Relaxed crystal structures

SnVF4 (P63/mmc), relaxed in r2SCAN+U+rVV10:
{"group": "P6_3/mmc", "cell": {"a": 3.468, "c": 15.313}, "sites": [["Sn", "2c", "1/3", "2/3", 0.25], ["V", "2a", 0, 0, 0], ["F", "4e", 0, 0, 0.1284], ["F", "4f", "1/3", "2/3", 0.0361]]}

SnVF4 (C2/c), relaxed in r2SCAN+U+rVV10:
{"group": "C2/c", "cell": {"a": 12.499, "b": 5.059, "c": 5.417, "beta": 109.97}, "sites": [["V", "4c", 0.25, 0.25, 0], ["Sn", "4e", 0, 0.2404, 0.25], ["F", "8f", 0.1846, 0.0764, 0.6334], ["F", "8f", 0.0922, 0.4178, 0.9722]]}

SnVF4 (C2/m), relaxed in r2SCAN+U+rVV10:
{"group": "C2/m", "cell": {"a": 7.327, "b": 13.423, "c": 3.944, "beta": 90.44}, "sites": [["Sn", "4i", 0.2192, 0, 0.5561], ["V", "4e", 0.25, 0.25, 0], ["F", "4f", 0.25, 0.25, 0.5], ["F", "4g", 0, 0.2949, 0], ["F", "8j", 0.1866, 0.1043, 0.9769]]}

SnVF4 (Pna21), relaxed in r2SCAN+U+rVV10:
{"group": "Pna2_1", "cell": {"a": 5.519, "b": 4.949, "c": 12.047}, "sites": [["Sn", "4a", 0.9516, -0.0122, 0.005], ["V", "4a", 0.3897, -0.0027, 0.2507], ["F", "4a", 0.3226, 0.1645, 0.0939], ["F", "4a", 0.2015, 0.6722, 0.1879], ["F", "4a", 0.0751, 0.1677, 0.3117], ["F", "4a", 0.383, 0.8269, 0.4133]]}

SnVF4 (P21/c), relaxed in r2SCAN+U+rVV10:
{"group": "P2_1/c", "cell": {"a": 7.618, "b": 5.705, "c": 8.347, "beta": 108.82}, "sites": [["Sn", "4e", 0.3029, 0.7896, 0.1117], ["V", "4e", 0.1833, 0.2667, 0.2959], ["F", "4e", 0.1937, 0.1701, 0.0502], ["F", "4e", 0.0595, 0.5898, 0.2415], ["F", "4e", 0.4259, 0.4592, 0.3314], ["F", "4e", 0.3437, 0.9662, 0.3449]]}

SnVF4 (P21/c), relaxed in r2SCAN+U+rVV10:
{"group": "P2_1/c", "cell": {"a": 32.246, "b": 4.995, "c": 5.339, "beta": 93.92}, "sites": [["V", "2a", 0, 0, 0], ["V", "4e", 0.1125, -0.0005, -0.0233], ["V", "4e", 0.2246, 0.0033, -0.0508], ["F", "4e", 0.9855, 0.3193, 0.1892], ["F", "4e", 0.0563, 0.1338, -0.0106], ["F", "4e", 0.1275, 0.1827, 0.2875], ["F", "4e", 0.0975, 0.8181, 0.6656], ["F", "4e", 0.1686, 0.8631, -0.0331], ["F", "4e", 0.2099, 0.3182, 0.1331], ["F", "4e", 0.2417, 0.6894, 0.7596], ["F", "4e", 0.2825, 0.1448, -0.0629], ["Sn", "4e", 0.3233, 0.5075, 0.0593], ["F", "4e", 0.352, 0.1792, 0.2541], ["F", "4e", 0.389, 0.8683, 0.6598], ["Sn", "4e", 0.4386, -0.0027, -0.0501], ["Sn", "2d", 0.5, 0.5, 0]]}

SnVF4 (Pc), relaxed in r2SCAN+U+rVV10:
{"group": "Pc", "cell": {"a": 39.233, "b": 4.859, "c": 5.455, "beta": 90.94}, "sites": [["V", "2a", 0, 0.7538, 0], ["V", "2a", 0.0922, 0.7502, 0.9538], ["V", "2a", 0.1845, 0.7495, 0.9058], ["V", "2a", 0.2767, 0.7508, 0.8579], ["V", "2a", 0.3688, 0.7479, 0.8081], ["V", "2a", 0.46, 0.7516, 0.7441], ["F", "2a", 0.9544, 0.8855, 1.0086], ["F", "2a", 0.0129, 0.9334, 0.3136], ["F", "2a", 0.9859, 0.5616, 0.6895], ["F", "2a", 0.0458, 0.6146, 0.9765], ["F", "2a", 0.0796, 0.0646, 0.1409], ["F", "2a", 0.1043, 0.4341, 0.7676], ["F", "2a", 0.1381, 0.8838, 0.9287], ["F", "2a", 0.1965, 0.9342, 0.2197], ["F", "2a", 0.1718, 0.5647, 0.593], ["F", "2a", 0.2304, 0.6162, 0.8812], ["F", "2a", 0.264, 0.0646, 0.0452], ["F", "2a", 0.2887, 0.4345, 0.6718], ["F", "2a", 0.3226, 0.8864, 0.8333], ["F", "2a", 0.3815, 0.9381, 0.119], ["F", "2a", 0.3555, 0.5633, 0.4971], ["F", "2a", 0.4139, 0.6002, 0.7797], ["F", "2a", 0.4481, 0.0701, 0.9367], ["F", "2a", 0.4779, 0.4338, 0.5485], ["F", "2a", 0.5093, 0.9069, 0.6978], ["Sn", "2a", 0.5385, 0.2563, 0.8095], ["F", "2a", 0.5652, 0.0594, 0.5051], ["F", "2a", 0.6021, 0.4286, 0.7756], ["Sn", "2a", 0.6328, 0.7496, 0.9266], ["F", "2a", 0.6598, 0.4333, 0.106], ["F", "2a", 0.6967, 0.9355, 0.8846], ["Sn", "2a", 0.7281, 0.2417, 0.0525], ["F", "2a", 0.7527, 0.8949, 0.205], ["Sn", "2a", 0.8132, 0.644, 0.6919], ["Sn", "2a", 0.8609, 0.1482, 0.6935], ["Sn", "2a", 0.9124, 0.6676, 0.7589]]}

SnVF4 (P21/c), relaxed in r2SCAN+U+rVV10:
{"group": "P2_1/c", "cell": {"a": 38.027, "b": 4.966, "c": 5.479, "beta": 87.72}, "sites": [["V", "4e", 0.0352, 0.0003, 0.8275], ["V", "4e", 0.1056, -0.0008, 0.484], ["V", "4e", 0.1758, 0.0052, 0.1496], ["F", "4e", 0.0554, 0.3294, 0.0046], ["F", "4e", 0.015, 0.6714, 0.6498], ["F", "4e", 0.1255, 0.33, 0.6594], ["F", "4e", 0.0853, 0.6706, 0.3064], ["F", "4e", 0.1972, 0.3302, 0.3301], ["F", "4e", 0.1559, 0.671, 0.9717], ["F", "4e", 0.2249, 0.8343, 0.2105], ["Sn", "4e", 0.2544, 0.4966, 0.0932], ["F", "4e", 0.2825, 0.8227, 0.8975], ["F", "4e", 0.3233, 0.3228, 0.1209], ["Sn", "4e", 0.3524, 1.0091, 0.9505], ["F", "4e", 0.3821, 0.3199, 0.7792], ["F", "4e", 0.4211, 0.8211, 0.988], ["Sn", "4e", 0.4508, 0.5095, 0.817], ["F", "4e", 0.4802, 0.8222, 0.6462]]}

SnVF4 (P21/c), relaxed in r2SCAN+U+rVV10:
{"group": "P2_1/c", "cell": {"a": 37.622, "b": 5.012, "c": 5.438, "beta": 92.97}, "sites": [["V", "4e", 0.0355, 0.0003, 0.8483], ["V", "4e", 0.1064, 0.9992, 0.5463], ["V", "4e", 0.1773, 0.0053, 0.2541], ["F", "4e", 0.0558, 0.3295, 0.0361], ["F", "4e", 0.0151, 0.6714, 0.6598], ["F", "4e", 0.1265, 0.3299, 0.7324], ["F", "4e", 0.0861, 0.6706, 0.358], ["F", "4e", 0.1988, 0.3293, 0.447], ["F", "4e", 0.1572, 0.6713, 0.0653], ["F", "4e", 0.2268, 0.8336, 0.3479], ["Sn", "4e", 0.2566, 0.4986, 0.243], ["F", "4e", 0.285, 0.8266, 0.0694], ["F", "4e", 0.3241, 0.3261, 0.0768], ["Sn", "4e", 0.3536, 0.0107, 0.251], ["F", "4e", 0.3834, 0.3259, 0.4225], ["F", "4e", 0.4204, 0.8241, 0.4353], ["Sn", "4e", 0.4503, 0.5108, 0.2867], ["F", "4e", 0.4798, 0.8261, 0.1344]]}
